Relaxed structures: WGe2 on InGaAs2(110)

The contact is strained to fit the semiconductor's face, in one or more orientations, and the learned potential PET-MAD chose the terminations. DFT then relaxed each cell, with the semiconductor's middle held.

A periodic cell with two interfaces (As48Ga24Ge63In24W27), relaxed in r2SCAN:
186
Lattice="8.3083 5.9201 0 -8.3083 5.9201 0 3.735 0.7463 40.4215" pbc="T T T"
Ga -4.154 5.92 1.038
Ga 0 5.92 1.038
Ga 4.154 5.92 1.038
Ga 8.308 5.92 1.038
As -6.231 7.283 1.038
As -2.077 7.283 1.038
As 2.077 7.283 1.038
As 6.231 7.283 1.038
In -2.077 2.96 3.116
In 2.077 2.96 3.116
As -4.154 4.557 3.116
As 0 4.557 3.116
As 4.154 4.557 3.116
In -2.077 8.88 3.116
In 2.077 8.88 3.116
As 0 10.477 3.116
As 2.077 1.363 5.193
Ga -4.154 5.92 5.193
Ga 0 5.92 5.193
Ga 4.154 5.92 5.193
Ga 8.308 5.92 5.193
As -2.077 7.283 5.193
As 2.077 7.283 5.193
As 6.231 7.283 5.193
In -2.049 3.007 7.245
In 2.08 8.934 7.228
In 2.114 3.003 7.256
As -4.147 4.584 7.287
As 0.026 4.592 7.287
As 4.201 4.585 7.266
In -2.055 8.885 7.266
As 0.012 10.526 7.275
As 2.129 7.289 9.248
Ga 4.25 6.033 9.28
Ga 8.401 6.064 9.302
As -2.099 7.268 9.338
As 6.313 7.378 9.342
As 2.158 1.5 9.403
Ga -4.184 5.93 9.385
Ga 0.029 5.995 9.357
As 0.106 10.382 11.144
In -2.132 9.082 11.193
In 2.167 3.189 11.441
As 4.243 4.892 11.443
In -1.982 3.001 11.454
As -4.159 4.51 11.489
As 0.032 4.701 11.475
In 2.075 8.639 11.454
Ge -3.231 6.223 13.48
Ge 0.057 11.04 13.501
Ge 1.4 1.296 13.55
Ge -1.804 8.307 13.635
Ge 1.775 7.736 13.938
Ge -0.062 5.075 13.994
Ge 4.638 5.636 13.963
Ge 6.592 8.237 13.957
Ge 2.937 3.179 14.051
Ge 3.577 10.215 14.078
W -2.297 4.629 15.417
W 2.316 5.412 15.411
W 6.848 6.07 15.405
W -5.071 6.678 15.407
W -0.36 7.285 15.449
W 4.145 7.968 15.41
W 0.446 2.82 15.459
W 5.032 3.454 15.492
W 1.437 9.94 15.458
Ge 9.217 6.369 16.537
Ge -2.752 7.004 16.534
Ge -0.911 9.646 16.528
Ge 2.762 3.074 16.73
Ge -0.003 5.055 16.735
Ge 4.611 5.713 16.73
Ge 1.867 7.692 16.724
Ge 6.472 8.307 16.707
Ge 3.7 10.303 16.737
Ge 5.117 3.383 18.145
Ge -2.303 4.747 18.137
Ge 6.953 6.003 18.134
Ge -5.067 6.694 18.135
Ge -0.481 7.382 18.136
Ge 1.351 10.006 18.139
Ge 0.461 2.717 18.154
Ge 2.311 5.372 18.154
Ge 4.163 8.007 18.155
W 2.766 3.076 19.51
W 0.01 5.05 19.499
W 4.616 5.7 19.501
W 9.234 6.361 19.501
W -2.763 7.024 19.482
W 1.858 7.687 19.511
W 6.453 8.335 19.502
W -0.916 9.66 19.505
W 3.71 10.303 19.489
Ge 0.468 2.743 20.838
Ge 5.084 3.405 20.842
Ge -2.304 4.725 20.82
Ge 2.314 5.382 20.839
Ge 6.935 6.038 20.844
Ge -5.079 6.695 20.833
Ge -0.448 7.371 20.83
Ge 4.153 7.997 20.84
Ge 1.386 9.989 20.843
Ge -0.01 5.079 22.245
Ge 6.453 8.361 22.247
Ge 3.697 10.293 22.248
Ge 2.791 3.081 22.27
Ge 4.618 5.699 22.287
Ge -2.73 7.026 22.265
Ge 1.858 7.666 22.285
Ge -0.94 9.673 22.305
Ge 9.235 6.365 22.377
W 0.416 2.798 23.504
W -2.317 4.741 23.519
W 2.31 5.383 23.547
W -4.995 6.685 23.52
W 4.19 8.006 23.546
W 5.111 3.36 23.597
W 6.841 6.081 23.586
W -0.448 7.367 23.571
W 1.403 9.924 23.552
Ge 2.688 2.899 24.931
Ge -0.024 5.157 24.927
Ge 3.643 10.364 24.929
Ge 4.568 5.551 25.038
Ge 6.442 8.351 24.964
Ge 9.324 6.339 25.127
Ge -2.672 7.034 25.073
Ge 1.963 7.629 25.052
Ge -0.827 9.865 25.062
Ge 2.085 3.428 27.229
Ge 6.213 9.268 27.233
Ge -0.001 4.688 27.294
Ge 3.872 10.14 27.317
Ge 4.058 4.892 27.399
Ge 7.805 4.431 27.543
Ge 2.641 8.053 27.469
Ge -2.635 7.068 27.651
As 5.724 3.448 28.342
Ga -4.571 6.175 28.834
Ga -0.53 6.493 28.814
As 0.742 8.61 28.784
As 1.849 1.819 29.021
Ga 3.952 6.654 28.998
Ga 8.065 6.403 29.072
As 6.098 7.818 29.142
In 1.67 3.657 31.004
In 5.767 3.855 31.016
As -0.396 5.324 31.028
As 3.648 5.404 31.109
In 1.642 9.601 31.096
In 5.913 9.567 31.102
As 3.795 11.1 31.092
As 7.935 5.31 31.27
As -2.511 8.053 33.045
As 1.685 2.12 33.141
Ga -4.559 6.633 33.124
Ga -0.438 6.651 33.128
Ga 3.714 6.679 33.196
Ga 7.903 6.721 33.234
As 1.641 8.009 33.157
As 5.81 8.015 33.191
In 1.658 3.706 35.229
In 5.812 3.706 35.229
As -0.419 5.304 35.229
As 3.735 5.304 35.229
As 7.889 5.304 35.229
In 1.658 9.626 35.229
In 5.812 9.626 35.229
As 3.735 11.224 35.229
As 1.658 2.109 37.306
Ga -4.573 6.666 37.306
Ga -0.419 6.666 37.306
Ga 3.735 6.666 37.306
Ga 7.889 6.666 37.306
As -2.496 8.029 37.306
As 1.658 8.029 37.306
As 5.812 8.029 37.306
In 1.658 3.706 39.383
In 5.812 3.706 39.383
As -0.419 5.304 39.383
As 3.735 5.304 39.383
As 7.889 5.304 39.383
In 1.658 9.626 39.383
In 5.812 9.626 39.383
As 3.735 11.224 39.383

A periodic cell with two interfaces (As50Ga24Ge61In28W30), relaxed in r2SCAN:
193
Lattice="-8.3083 0 0 -4.1541 -11.8402 0 -2.7785 -3.1186 41.2756" pbc="T T T"
Ga -12.462 -11.84 1.038
Ga -8.308 -11.84 1.038
As -10.385 -10.478 1.038
As -6.231 -10.478 1.038
Ga -8.308 -5.92 1.038
Ga -4.154 -5.92 1.038
As -6.231 -4.557 1.038
As -2.077 -4.557 1.038
In -10.385 -8.88 3.116
In -6.231 -8.88 3.116
As -8.308 -7.283 3.116
As -4.154 -7.283 3.116
In -6.231 -2.96 3.116
In -2.077 -2.96 3.116
As -8.308 -1.363 3.116
As -4.154 -1.363 3.116
Ga -12.462 -11.84 5.193
Ga -8.308 -11.84 5.193
As -10.385 -10.478 5.193
As -6.231 -10.478 5.193
Ga -8.308 -5.92 5.193
Ga -4.154 -5.92 5.193
As -6.231 -4.557 5.193
As -2.077 -4.557 5.193
As -8.284 -7.351 7.191
As -4.13 -1.427 7.172
In -10.419 -8.871 7.253
In -6.215 -8.924 7.288
As -4.191 -7.221 7.328
In -6.22 -2.973 7.332
In -2.018 -2.966 7.257
As -8.28 -1.33 7.306
As -10.221 -4.731 9.206
Ga -8.365 -12.042 9.288
Ga -12.42 -11.648 9.293
As -10.29 -10.472 9.345
As -6.364 -10.564 9.352
Ga -4.127 -5.791 9.448
Ga -8.689 -6.643 9.495
As -5.605 -3.817 9.814
In -10.078 -8.496 11.119
As -4.217 -2.024 11.078
In -6.888 -8.765 11.211
As -4.363 -7.435 11.279
In -7.45 -5.012 11.287
In -1.702 -3.118 11.256
As -12.633 -12.642 11.527
Ge -7.157 -2.081 13.407
Ge -10.044 -11.525 13.546
Ge -7.264 -11.379 13.499
Ge -10.055 -6.669 13.564
Ge -7.182 -6.727 13.636
Ge -5.79 -4.422 13.625
Ge -3.072 -4.326 13.618
Ge -5.769 -9.181 13.709
Ge -11.339 -9.103 13.653
W -8.589 -9.057 13.674
W -4.49 -1.972 13.694
W -12.813 -11.474 13.752
W -4.465 -6.718 13.79
W -8.677 -4.33 13.754
Ge -1.737 -1.957 13.793
Ge -7.946 -12.626 15.934
Ge -9.303 -10.255 15.92
Ge -7.957 -7.923 15.947
W -10.715 -12.631 15.99
Ge -5.142 -12.594 16.004
Ge -12.086 -10.271 16.015
W -6.547 -10.26 16.037
W -10.698 -7.893 16.006
Ge -5.152 -7.866 15.996
Ge -9.307 -5.513 15.972
W -6.546 -5.52 16.005
Ge -3.766 -5.524 15.995
Ge -7.944 -3.167 15.954
Ge -5.166 -3.131 15.962
W -2.426 -3.157 16.053
Ge -10.025 -11.476 18.316
W -12.775 -11.441 18.346
Ge -7.231 -11.419 18.335
W -8.63 -9.079 18.337
Ge -5.875 -9.112 18.328
Ge -11.369 -9.044 18.336
Ge -10.023 -6.741 18.33
Ge -7.22 -6.678 18.323
W -4.468 -6.708 18.34
Ge -5.872 -4.367 18.323
W -8.622 -4.337 18.337
Ge -3.071 -4.309 18.346
W -4.475 -1.967 18.336
Ge -1.72 -1.999 18.338
Ge -7.222 -1.933 18.323
Ge -7.937 -3.184 20.645
Ge -7.959 -12.67 20.677
Ge -13.451 -12.6 20.682
W -10.703 -12.632 20.673
Ge -12.096 -10.29 20.685
W -6.54 -10.273 20.67
Ge -9.299 -10.237 20.684
W -10.699 -7.889 20.655
Ge -7.946 -7.934 20.66
Ge -5.142 -7.867 20.665
Ge -3.795 -5.562 20.678
Ge -9.292 -5.498 20.673
W -6.526 -5.535 20.662
W -2.41 -3.155 20.662
Ge -5.152 -3.132 20.671
W -8.624 -4.345 22.906
W -12.779 -11.458 23.012
Ge -7.247 -11.434 23.011
W -8.655 -9.064 22.992
Ge -5.861 -9.072 23.02
Ge -10.001 -6.74 23.012
Ge -7.212 -6.705 23.038
W -4.45 -6.745 22.977
Ge -3.084 -4.316 23.01
W -4.466 -1.98 23.003
Ge -1.687 -2.026 23.009
Ge -10.049 -11.498 23.066
Ge -11.373 -9.059 23.063
Ge -5.88 -4.356 23.058
Ge -7.234 -1.992 23.097
W -6.574 -10.255 25.2
Ge -9.188 -5.422 25.202
Ge -13.561 -12.637 25.301
Ge -3.724 -5.577 25.281
W -6.483 -5.531 25.266
W -2.408 -3.223 25.275
Ge -7.894 -12.765 25.366
W -10.742 -12.62 25.36
Ge -12.221 -10.251 25.371
Ge -9.208 -10.281 25.361
W -10.658 -7.881 25.366
Ge -7.908 -7.924 25.449
Ge -5.158 -7.841 25.449
Ge -5.182 -3.154 25.416
Ge -7.997 -3.045 25.908
Ge -10.766 -9.413 27.412
As -2.896 -4.144 27.75
In -9.126 -12.189 27.788
In -12.6 -11.995 27.808
As -6.742 -10.708 27.787
In -9.824 -6.425 27.794
In -5.042 -5.751 27.826
As -7.536 -4.733 27.762
Ga -6.883 -9.141 29.701
As -4.855 -7.65 29.705
As -13.012 -13.634 29.847
As -9.049 -13.668 29.918
As -8.951 -7.718 29.904
Ga -6.9 -3.295 29.864
Ga -2.714 -3.021 29.882
Ga -11.049 -8.974 30.006
In -13.178 -12.047 31.924
In -9.011 -11.983 31.927
As -6.913 -10.406 31.875
In -4.807 -6.13 31.882
As -11.065 -4.474 31.911
As -11.121 -10.43 31.967
In -9 -6.081 31.962
As -6.89 -4.558 31.973
As -13.159 -13.617 34.012
As -8.998 -13.592 34.002
Ga -6.92 -9.066 33.982
Ga -11.085 -9.03 34.028
As -9 -7.696 34.016
As -4.847 -7.683 33.992
Ga -6.914 -3.123 34.009
Ga -2.776 -3.135 34.005
In -13.164 -11.999 36.083
In -9.01 -11.999 36.083
As -11.087 -10.401 36.083
As -6.933 -10.401 36.083
In -9.01 -6.079 36.083
In -4.856 -6.079 36.083
As -11.087 -4.481 36.083
As -6.933 -4.481 36.083
As -13.164 -13.596 38.16
As -9.01 -13.596 38.16
Ga -11.087 -9.039 38.16
Ga -6.933 -9.039 38.16
As -9.01 -7.676 38.16
As -4.856 -7.676 38.16
Ga -6.933 -3.119 38.16
Ga -2.779 -3.119 38.16
In -13.164 -11.999 40.237
In -9.01 -11.999 40.237
As -11.087 -10.401 40.237
As -6.933 -10.401 40.237
In -9.01 -6.079 40.237
In -4.856 -6.079 40.237
As -11.087 -4.481 40.237
As -6.933 -4.481 40.237

A periodic cell with two interfaces (As52Ga24Ge60In28W28), relaxed in r2SCAN:
192
Lattice="-8.3083 0 0 -4.1541 -11.8402 0 0.0684 4.3652 41.4394" pbc="T T T"
As -10.385 -10.478 1.038
As -6.231 -10.478 1.038
Ga -8.308 -5.92 1.038
Ga -4.154 -5.92 1.038
As -6.231 -4.557 1.038
As -2.077 -4.557 1.038
Ga -8.308 0 1.038
Ga -4.154 0 1.038
In -10.385 -8.88 3.116
In -6.231 -8.88 3.116
As -8.308 -7.283 3.116
As -4.154 -7.283 3.116
In -6.231 -2.96 3.116
In -2.077 -2.96 3.116
As -8.308 -1.363 3.116
As -4.154 -1.363 3.116
As -10.385 -10.477 5.193
As -6.231 -10.477 5.193
Ga -8.308 -5.92 5.193
Ga -4.154 -5.92 5.193
As -6.231 -4.557 5.193
As -2.077 -4.557 5.193
Ga -8.308 0 5.193
Ga -4.154 0 5.193
In -2.069 -2.916 7.232
As -4.162 -1.392 7.218
In -6.211 -8.896 7.293
In -10.356 -8.844 7.259
As -8.26 -7.263 7.271
As -4.151 -7.271 7.311
In -6.238 -2.96 7.269
As -8.303 -1.319 7.294
Ga -8.317 -5.725 9.215
As -2.16 -4.56 9.249
As -10.287 -10.53 9.268
Ga -4.14 -0.159 9.348
As -6.328 -10.488 9.392
As -6.173 -4.483 9.405
Ga -8.309 0.117 9.355
Ga -4.195 -6.024 9.514
In -6.007 -2.681 11.332
In -10.132 -9.077 11.429
As -4.267 -7.695 11.379
In -9.55 -3.383 11.385
As -8.17 -1.118 11.441
In -6.893 -8.901 11.47
As -8.617 -6.559 11.55
As -3.519 -1.672 11.464
Ge -3.173 -0.163 13.402
Ge -5.893 -5.04 13.682
Ge -3.293 -5.006 13.714
Ge -11.601 -9.869 13.756
W -8.812 -5.034 13.818
Ge -5.887 -0.297 13.793
Ge -5.849 -9.852 13.853
W -8.745 -9.8 13.896
Ge -10.153 -7.443 13.902
Ge -7.368 -7.369 13.906
W -4.583 -7.401 13.937
Ge -7.437 -2.702 13.875
W -4.646 -2.703 13.893
Ge -1.883 -2.608 13.976
W -8.736 -0.349 13.971
Ge -10.143 -9.797 16.132
Ge -7.409 -9.803 16.13
Ge -10.151 -5.048 16.113
Ge -7.422 -5.042 16.114
W -8.773 -7.415 16.207
Ge -5.971 -7.41 16.207
Ge -3.265 -7.423 16.186
W -4.634 -5.046 16.203
W -8.797 -2.709 16.24
Ge -5.999 -2.68 16.16
Ge -3.308 -2.673 16.174
Ge -7.416 -0.316 16.166
W -4.64 -0.318 16.241
Ge -1.849 -0.323 16.164
W -4.63 -9.773 16.251
Ge -11.586 -9.79 18.526
W -8.782 -9.78 18.526
Ge -5.974 -9.794 18.513
Ge -10.12 -7.42 18.52
Ge -7.439 -7.42 18.521
W -4.624 -7.41 18.534
W -8.777 -5.064 18.541
Ge -5.973 -5.053 18.517
Ge -3.281 -5.056 18.513
Ge -7.435 -2.685 18.515
W -4.633 -2.693 18.514
Ge -1.824 -2.682 18.512
W -8.782 -0.326 18.543
Ge -5.969 -0.32 18.516
Ge -3.283 -0.317 18.523
Ge -5.971 -2.684 20.832
Ge -3.276 -2.687 20.838
Ge -5.982 2.045 20.847
Ge -3.27 2.041 20.829
W -0.48 2.037 20.838
Ge -11.582 -7.417 20.866
W -8.787 -7.398 20.878
Ge -5.974 -7.418 20.86
Ge -10.126 -5.063 20.877
Ge -7.426 -5.065 20.883
W -4.62 -4.994 20.858
W -8.775 -2.697 20.854
W -4.633 -0.381 20.851
Ge -7.444 -0.301 20.866
Ge -1.843 -0.298 20.904
W -4.66 2.028 23.049
W -4.649 -7.385 23.077
Ge -7.427 -2.702 23.143
Ge -1.818 -2.649 23.131
Ge -7.434 -7.431 23.203
W -4.585 -2.687 23.193
W -8.788 -0.296 23.215
Ge -5.994 -0.284 23.219
Ge -7.42 2.106 23.225
Ge -10.168 -7.452 23.255
Ge -3.27 -5.055 23.264
W -8.76 -5.029 23.269
Ge -5.945 -5.026 23.279
Ge -3.321 -0.27 23.349
Ge -1.872 2.056 23.257
Ge -6.035 -2.199 25.34
W -8.753 -2.627 25.362
W -0.381 2.032 25.436
W -8.754 -7.416 25.454
Ge -3.127 -2.67 25.473
Ge -1.917 -0.312 25.535
Ge -5.392 1.77 25.456
Ge -6.385 -8.163 25.574
Ge -4.608 -6.387 25.551
Ge -10.079 -5.107 25.639
Ge -7.512 -5.075 25.638
Ge -7.654 -0.281 25.651
Ge -11.123 -8.037 26.13
As -4.261 -2.847 27.809
In -1.987 1.513 27.79
As -8.102 -8.493 27.897
In -6.3 -4.547 27.965
As -8.417 -2.921 27.973
In -5.598 1.275 28.064
In -10.5 -4.514 28.227
As -7.846 2.68 28.179
Ga -8.285 -1.503 29.937
As -2.033 -0.116 29.891
As -6.062 -6.121 30.038
Ga -4.029 -1.593 29.994
As -6.099 -0.298 30.046
Ga -4.066 -7.565 30.074
Ga -8.149 -7.428 30.092
As -10.31 -6.225 30.137
As -8.205 -2.882 32.04
In -10.25 -4.525 32.135
In -6.1 -4.462 32.077
As -3.995 -2.918 32.093
In -6.131 1.388 32.077
In -2.02 1.373 32.067
As -8.238 2.938 32.138
As -4.062 2.997 32.112
As -6.147 -6.093 34.146
Ga -8.215 -7.474 34.181
Ga -4.08 -7.479 34.176
As -10.298 -6.13 34.191
Ga -8.214 -1.568 34.157
Ga -4.055 -1.551 34.175
As -6.137 -0.199 34.164
As -1.982 -0.199 34.16
In -10.317 -4.515 36.247
In -6.163 -4.515 36.247
As -8.24 -2.918 36.247
As -4.086 -2.918 36.247
In -6.163 1.405 36.247
In -2.009 1.405 36.247
As -8.24 3.003 36.247
As -4.086 3.003 36.247
Ga -8.24 -7.475 38.324
Ga -4.086 -7.475 38.324
As -10.317 -6.112 38.324
As -6.163 -6.112 38.324
Ga -8.24 -1.555 38.324
Ga -4.086 -1.555 38.324
As -6.163 -0.192 38.324
As -2.009 -0.192 38.324
In -10.317 -4.515 40.401
In -6.163 -4.515 40.401
As -8.24 -2.918 40.401
As -4.086 -2.918 40.401
In -6.163 1.405 40.401
In -2.009 1.405 40.401
As -8.24 3.003 40.401
As -4.086 3.003 40.401

A periodic cell with two interfaces (As52Ga24Ge58In28W27), relaxed in r2SCAN:
189
Lattice="4.1541 5.9201 0 -12.4624 5.9201 0 -3.9793 0.3218 41.2989" pbc="T T T"
As -2.077 1.363 1.038
Ga -12.462 5.92 1.038
Ga -8.308 5.92 1.038
Ga -4.154 5.92 1.038
Ga 0 5.92 1.038
As -10.385 7.283 1.038
As -6.231 7.283 1.038
As -2.077 7.283 1.038
In -6.231 2.96 3.116
In -2.077 2.96 3.116
As -8.308 4.557 3.116
As -4.154 4.557 3.116
As 0 4.557 3.116
In -10.385 8.88 3.116
In -6.231 8.88 3.116
As -8.308 10.478 3.116
As -2.077 1.363 5.193
Ga -12.462 5.92 5.193
Ga -8.308 5.92 5.193
Ga -4.154 5.92 5.193
Ga 0 5.92 5.193
As -10.385 7.283 5.193
As -6.231 7.283 5.193
As -2.077 7.283 5.193
As 0.024 4.539 7.192
As -8.287 10.433 7.191
In -6.286 2.966 7.274
In -2.09 2.994 7.273
As -8.333 4.587 7.332
As -4.191 4.554 7.273
In -10.364 8.843 7.312
In -6.209 8.822 7.352
Ga -12.48 5.913 9.186
Ga 0.039 5.981 9.169
As -2.094 7.261 9.327
As -2.051 1.42 9.361
Ga -4.163 5.857 9.39
As -10.371 7.255 9.423
Ga -8.283 5.893 9.488
As -6.215 7.277 9.526
As -0.178 4.518 11.083
As -8.441 10.432 11.166
As -4.244 4.416 11.546
In -10.581 8.846 11.546
In -6.4 2.755 11.566
In -2.18 2.702 11.736
As -8.358 4.54 11.66
In -6.373 8.866 11.673
Ge -12.259 6.56 12.563
Ge 0.673 6.06 12.771
Ge -2.846 6.23 12.893
Ge -7.853 5.018 14.2
Ge -4.336 7.651 14.235
Ge -7.239 8.202 14.175
Ge -1.346 3.557 14.262
Ge -4.678 4.378 14.259
Ge -10.822 5.578 14.306
Ge -0.845 7.122 14.289
Ge -10.459 8.819 14.266
Ge -1.6 0.277 14.365
W 0.549 4.931 15.518
W -2.708 5.561 15.558
W -6.383 2.929 15.656
W -6.005 6.273 15.693
W -9.13 6.95 15.694
W -12.325 7.586 15.74
W -5.436 9.566 15.695
W -8.629 10.203 15.738
W -3.088 2.241 15.791
Ge -4.512 4.24 16.944
Ge -4.076 7.523 16.933
Ge -1.751 0.313 17.014
Ge -1.257 3.652 16.953
Ge -7.772 4.936 16.988
Ge -10.968 5.629 17.001
Ge -0.85 6.864 16.96
Ge -7.283 8.24 16.979
Ge -10.511 8.927 16.979
Ge -3.146 2.31 18.432
Ge -6.375 2.963 18.415
Ge 0.566 4.922 18.45
Ge -2.692 5.578 18.425
Ge -5.912 6.239 18.42
Ge -9.13 6.927 18.428
Ge -12.367 7.575 18.436
Ge -5.435 9.531 18.433
Ge -8.656 10.194 18.443
W -1.302 3.619 19.762
W -4.54 4.287 19.758
W -7.766 4.945 19.767
W -10.972 5.586 19.782
W -14.203 6.245 19.805
W -0.83 6.89 19.756
W -4.052 7.559 19.761
W -7.282 8.228 19.779
W -10.51 8.87 19.758
Ge -3.155 2.262 21.131
Ge -6.365 2.931 21.118
Ge 0.552 4.963 21.126
Ge -2.67 5.617 21.119
Ge -5.896 6.262 21.113
Ge -9.127 6.916 21.114
Ge -12.386 7.558 21.124
Ge -5.432 9.512 21.122
Ge -8.688 10.225 21.131
Ge -1.321 3.584 22.515
Ge -4.523 4.284 22.524
Ge -7.768 4.953 22.518
Ge -10.973 5.611 22.548
Ge -10.502 8.873 22.525
Ge -7.286 8.219 22.575
Ge -14.234 6.255 22.736
Ge -0.826 6.905 22.702
Ge -4.043 7.551 22.67
W -3.185 2.397 23.839
W -6.379 3.065 23.816
W 0.526 4.783 23.785
W -2.647 5.531 23.825
W -5.954 6.227 23.847
W -12.32 7.606 23.843
W -5.428 9.545 23.824
W -8.641 10.16 23.81
W -9.128 6.914 23.891
Ge -1.265 3.462 25.247
Ge -10.894 5.573 25.225
Ge -4.514 4.427 25.256
Ge -7.792 4.957 25.284
Ge -7.322 8.153 25.34
Ge -10.458 8.895 25.267
Ge -4.661 7.618 25.58
Ge -13.416 6.181 25.729
Ge -2.037 7.245 25.725
Ge 0.597 6.376 25.83
In -6.128 9.058 27.658
In -1.76 3.481 27.793
As -4.137 4.583 27.791
As -8.117 4.689 27.774
As -12.201 5.052 27.783
In -10.172 9.323 27.828
In -6.159 2.916 27.899
As 0.319 5.159 27.996
Ga -4.09 6.108 29.826
Ga -8.102 6.199 29.793
As -10.124 7.644 29.829
As -6.075 7.579 29.825
As -1.779 1.844 29.856
Ga -12.222 6.336 29.89
Ga 0.289 6.412 30.04
As -1.981 7.415 30.033
As -4.032 4.818 31.947
As -12.247 4.925 31.937
As -8.148 4.884 31.913
In -10.145 9.218 31.937
In -6.06 9.189 31.916
In -6.123 3.237 31.982
In -1.841 3.382 31.96
As -12.194 10.855 32.01
Ga -8.136 6.235 34.017
Ga -4 6.219 34.017
Ga -12.269 6.256 34.035
As -14.333 7.645 34.009
As -10.191 7.619 34.018
As -6.061 7.608 34.011
As -6.067 1.655 34.054
Ga 0.211 6.273 34.068
In -6.056 3.282 36.106
In -1.902 3.282 36.106
As -12.288 4.879 36.106
As -8.133 4.879 36.106
As -3.979 4.879 36.106
In -10.211 9.202 36.106
In -6.056 9.202 36.106
As -12.288 10.799 36.106
As -6.056 1.684 38.183
Ga -12.288 6.242 38.183
Ga -8.133 6.242 38.183
Ga -3.979 6.242 38.183
Ga 0.175 6.242 38.183
As -14.365 7.605 38.183
As -10.211 7.605 38.183
As -6.056 7.605 38.183
In -6.056 3.282 40.26
In -1.902 3.282 40.26
As -12.288 4.879 40.26
As -8.133 4.879 40.26
As -3.979 4.879 40.26
In -10.211 9.202 40.26
In -6.056 9.202 40.26
As -12.288 10.799 40.26
